Relaxed surfaces of PbMoO4 (I41/a)

Miller indices refer to the conventional cell with roughly a = 5.5 Å, c = 12.1 Å. A slab's termination, or an adsorbate's site, needn't be the most stable one. Unless it was free, the lattice is the bulk crystal's, which may come from another functional.

A (001) slab (4 Mo, 16 O and 4 Pb atoms), relaxed in r2SCAN+U:
24
Lattice="5.4576 0 0 0 5.4576 0 0 0 25.5847" pbc="T T F"
O 1.921 2.944 7.409
O 3.536 5.242 7.409
Pb 0 1.364 8.383
Mo 2.729 4.093 8.422
O 4.028 3.2 9.352
O 1.429 4.986 9.352
O 4.052 0.547 10.236
O 1.406 2.182 10.236
Mo 2.729 1.364 11.16
Pb 0 4.093 11.236
O 2.01 0.137 12.184
O 3.447 2.592 12.184
O 4.739 0.137 13.4
O 0.718 2.592 13.4
Pb 2.729 4.093 14.348
Mo 0 1.364 14.424
O 1.323 0.547 15.349
O 4.135 2.182 15.349
O 1.299 3.2 16.233
O 4.158 4.986 16.233
Pb 2.729 1.364 17.202
Mo 0 4.093 17.163
O 4.65 2.944 18.176
O 0.807 5.242 18.176

A (101) slab (6 Mo, 24 O and 6 Pb atoms), relaxed in r2SCAN+U:
36
Lattice="5.4576 0 0 -2.7288 6.6172 0 0 0 28.2529" pbc="T T F"
O 3.173 2.259 7.354
Pb 1.455 0.233 7.505
O -0.604 4.517 7.871
O 2.215 5.508 8.3
Mo -1.209 2.99 8.507
O 0.181 1.842 8.75
O 2.705 0.291 9.45
Mo 1.352 5.766 9.796
O 3.4 3.215 10.066
O 0.679 4.291 10.523
O 2.552 6.405 10.921
Pb 1.433 1.916 11.003
Pb -1.356 4.598 12.286
O 2.856 0.132 12.385
O -0.625 2.179 12.781
O 2.13 3.173 13.212
Mo 4.117 0.722 13.489
O 2.688 6.154 13.806
O 0.04 4.695 14.447
Mo 1.341 3.51 14.764
O 3.328 1.059 15.041
O 0.625 2.053 15.472
O 2.601 4.1 15.868
Pb -1.372 6.251 15.967
Pb 4.025 2.316 17.25
O 0.177 4.444 17.332
O 2.049 6.559 17.73
O 2.058 1.017 18.186
Mo 1.377 5.083 18.457
O 2.753 3.941 18.802
O -0.181 2.39 19.503
Mo 1.209 1.242 19.746
O 0.514 5.341 19.953
O -2.125 6.332 20.381
Pb -1.455 3.999 20.748
O 2.284 1.973 20.899

A (213) slab (10 Mo, 40 O and 10 Pb atoms), relaxed in r2SCAN+U:
60
Lattice="7.1578 0 0 2.0806 12.0249 0 0 0 26.598" pbc="T T F"
O 7.302 11.473 7.553
Pb 3.847 9.355 8.549
O 3.277 11.693 8.489
O 3.381 1.345 9.096
O 8.616 9.577 9.12
Mo 7.436 10.909 9.139
O 5.102 7.127 9.247
Mo 1.787 0.881 9.62
O 5.794 10.276 9.633
O 0.735 2.344 9.655
Pb 5.44 2.53 9.995
O 5.875 0.257 10.238
O 8.332 7.137 10.321
Pb 1.683 4.671 10.451
O 6.482 5.007 10.633
Mo 5.373 6.42 10.806
O 3.429 8.954 10.836
O 1.816 0.104 11.236
O 3.809 5.759 11.362
Mo 1.78 8.404 11.365
O 3.235 2.635 11.603
O 7.869 9.805 11.729
O 5.911 7.666 11.96
Pb 5.327 10.11 12.079
O 6.184 2.578 12.281
Pb 8.908 11.996 12.658
O 1.298 4.307 12.754
O 1.949 7.59 12.923
O 4.319 0.451 13.063
Mo 3.299 1.877 13.187
Mo 6.855 3.797 13.411
O 5.836 5.223 13.535
O 3.128 10.109 13.675
O 1.698 1.367 13.844
Pb 3.326 5.702 13.94
O 3.97 3.096 14.317
Pb 6.908 7.589 14.519
O 6.324 10.033 14.638
O 4.366 7.894 14.869
O 6.92 3.039 14.995
Mo 3.297 9.295 15.233
O 8.426 11.94 15.236
O 1.181 5.57 15.362
O 1.648 8.745 15.762
Mo 6.862 11.279 15.792
O 3.672 0.667 15.965
Pb 1.313 1.003 16.147
O 3.903 10.562 16.277
O 4.279 5.417 16.36
Pb 4.715 3.144 16.603
O 2.262 3.33 16.943
Mo 1.209 4.793 16.978
O 6.441 7.423 16.965
O 7.133 10.572 17.351
O 6.773 4.329 17.502
Mo 4.798 6.79 17.459
O 3.619 8.121 17.478
Pb 8.388 8.344 18.049
O 1.8 6.006 18.109
O 4.933 6.226 19.045

A (112) slab (8 Mo, 32 O and 8 Pb atoms), relaxed in r2SCAN+U:
48
Lattice="7.1578 0 0 0 7.7182 0 0 0 27.8078" pbc="T T F"
O 5.211 6.821 7.529
O 1.165 7.257 8.377
O 3.405 1.273 8.518
O 0.764 2.424 8.828
Mo 1.803 0.987 9.144
Pb 5.459 2.686 9.103
Pb 1.722 4.945 9.099
Mo 5.386 6.681 9.203
O 6.502 5.282 9.481
O 5.923 0.562 9.919
O 3.78 6.213 9.866
O 3.235 3.222 10.526
O 1.836 0.627 10.908
O 6.188 3.283 11.348
O 1.285 5.183 11.468
O 5.808 6.261 11.989
Mo 6.81 4.796 12.108
Pb 6.863 0.962 12.321
Mo 3.282 2.861 12.26
Pb 3.274 6.764 12.315
O 4.303 1.423 12.516
O 1.675 2.548 12.95
O 3.929 4.306 13.063
O 6.912 4.464 13.824
O 1.162 7.113 13.983
O 4.144 7.271 14.745
O 6.399 1.311 14.857
O 3.77 2.436 15.292
Mo 4.791 0.998 15.548
Pb 1.21 2.897 15.487
Pb 4.8 4.813 15.493
Mo 1.264 6.781 15.7
O 2.265 5.317 15.819
O 6.789 6.394 16.34
O 1.886 0.576 16.459
O 6.237 3.232 16.9
O 4.838 0.637 17.282
O 2.151 3.297 17.889
O 4.293 5.365 17.942
O 1.572 6.295 18.327
Mo 2.687 4.896 18.605
Pb 2.615 1.173 18.705
Mo 6.27 2.872 18.664
Pb 6.351 6.632 18.709
O 0.152 1.436 18.98
O 4.668 2.586 19.289
O 6.909 4.32 19.431
O 2.862 4.756 20.279
